Relaxed structures: Fm-3m KH(100) on Pm-3m BaSnO3(110)

3 cells of KH(100) on 2 of BaSnO3(110), with [011] along [001]; the film is strained by +3.7% and −2.2% in the plane and −0.1% along its normal. The learned potential PET-MAD placed the film on the substrate, for up to three pairs of terminations. DFT then relaxed up to 6 Å on each side of the interface, with the rest of the substrate held and the rest of the film rigid, and the same atoms of each slab alone.

The interface (14 Ba, 21 H, 21 K, 42 O and 14 Sn atoms), relaxed in r2SCAN+rVV10:
112
Lattice="4.1233 0 0 0 11.6624 0 0 0 53.76" pbc="T T F"
O 2.063 4.471 7.363
O 2.063 10.302 7.363
Ba 0.001 5.684 8.371
Ba 0.001 11.515 8.371
O 0.001 2.621 8.515
O 0.001 8.452 8.515
Sn 2.063 2.974 8.612
Sn 2.063 8.805 8.612
O 2.062 1.304 9.81
O 2.062 7.136 9.81
O 2.058 4.23 10.183
O 2.058 10.061 10.183
O 4.123 0.017 11.442
Sn 2.061 5.826 11.446
O 4.123 5.848 11.442
Sn 2.061 11.657 11.446
Ba 4.121 2.889 11.493
Ba 4.121 8.72 11.493
O 2.062 1.458 12.915
O 2.062 4.373 12.915
O 2.062 7.289 12.915
O 2.062 10.205 12.915
Ba 0 0 14.373
O 0 2.916 14.373
Sn 2.062 2.916 14.373
Ba 0 5.831 14.373
O 0 8.747 14.373
Sn 2.062 8.747 14.373
O 2.062 1.458 15.831
O 2.062 4.373 15.831
O 2.062 7.289 15.831
O 2.062 10.205 15.831
O 0 0 17.288
Sn 2.062 0 17.288
Ba 0 2.916 17.288
O 0 5.831 17.288
Sn 2.062 5.831 17.288
Ba 0 8.747 17.288
O 2.062 1.458 18.746
O 2.062 4.373 18.746
O 2.062 7.289 18.746
O 2.062 10.205 18.746
Ba 0 0 20.204
O 0 2.916 20.204
Sn 2.062 2.916 20.204
Ba 0 5.831 20.204
O 0 8.747 20.204
Sn 2.062 8.747 20.204
O 2.062 1.458 21.662
O 2.062 4.373 21.662
O 2.062 7.289 21.662
O 2.062 10.205 21.662
O 4.123 0.018 23.109
Ba 4.122 2.902 23.072
Sn 2.061 5.827 23.133
O 0 5.851 23.102
Ba 0.001 8.721 23.087
Sn 2.061 11.654 23.125
O 2.063 4.251 24.408
O 2.065 10.1 24.438
O 2.058 1.278 24.765
O 2.062 7.107 24.771
Sn 2.057 2.953 25.922
Sn 2.065 8.765 25.943
O 4.118 2.675 25.953
O 0.003 8.556 25.965
Ba 4.118 11.543 26.181
Ba 4.109 5.691 26.292
O 2.045 4.307 27.314
O 2.063 10.098 27.358
H 3.987 6.934 28.731
H 4.045 0.513 28.86
K 0.02 9.502 29
K 1.969 2.176 29.464
K 1.959 5.435 29.681
H 4.028 3.779 30.093
H 1.902 9.496 31.989
K 3.984 11.572 32.153
K 3.974 7.532 32.328
H 1.929 1.698 32.45
H 1.921 5.729 32.511
K 3.99 3.679 32.555
K 1.919 1.746 35.197
H 3.98 3.69 35.197
K 1.919 5.634 35.197
H 3.98 7.577 35.197
K 1.919 9.521 35.197
H 3.98 11.465 35.197
H 1.919 1.746 38.006
K 3.98 3.69 38.006
H 1.919 5.634 38.006
K 3.98 7.577 38.006
H 1.919 9.521 38.006
K 3.98 11.465 38.006
K 1.919 1.746 40.815
H 3.98 3.69 40.815
K 1.919 5.634 40.815
H 3.98 7.577 40.815
K 1.919 9.521 40.815
H 3.98 11.465 40.815
H 1.916 1.751 43.62
K 3.989 3.698 43.616
H 1.916 5.639 43.62
K 3.989 7.586 43.616
H 1.916 9.526 43.62
K 3.989 11.473 43.616
K 1.918 1.746 46.424
H 3.975 3.689 46.377
K 1.918 5.634 46.424
H 3.975 7.576 46.377
K 1.918 9.521 46.424
H 3.975 11.463 46.377

The strained slab of Fm-3m KH(100) alone (21 H and 21 K atoms), relaxed in r2SCAN+rVV10:
42
Lattice="4.1233 0 0 0 11.6624 0 0 0 30.24" pbc="T T F"
K 1.899 1.765 6.712
K 1.902 5.65 6.711
K 1.902 9.539 6.704
H 3.959 3.713 6.755
H 3.956 7.597 6.754
H 3.962 11.483 6.751
H 1.906 1.76 9.514
K 3.963 3.704 9.525
H 1.896 5.649 9.518
K 3.959 7.596 9.522
H 1.899 9.537 9.516
K 3.967 11.472 9.524
K 1.9 1.756 12.309
H 3.961 3.7 12.309
K 1.9 5.644 12.309
H 3.961 7.588 12.309
K 1.9 9.531 12.309
H 3.961 11.475 12.309
H 1.9 1.756 15.118
K 3.961 3.7 15.118
H 1.9 5.644 15.118
K 3.961 7.588 15.118
H 1.9 9.531 15.118
K 3.961 11.475 15.118
K 1.9 1.756 17.927
H 3.961 3.7 17.927
K 1.9 5.644 17.927
H 3.961 7.588 17.927
K 1.9 9.531 17.927
H 3.961 11.475 17.927
H 1.897 1.761 20.732
K 3.97 3.709 20.729
H 1.897 5.649 20.732
K 3.97 7.596 20.729
H 1.897 9.536 20.732
K 3.97 11.483 20.729
K 1.899 1.756 23.537
H 3.956 3.699 23.49
K 1.899 5.644 23.537
H 3.956 7.586 23.49
K 1.899 9.531 23.537
H 3.956 11.474 23.49
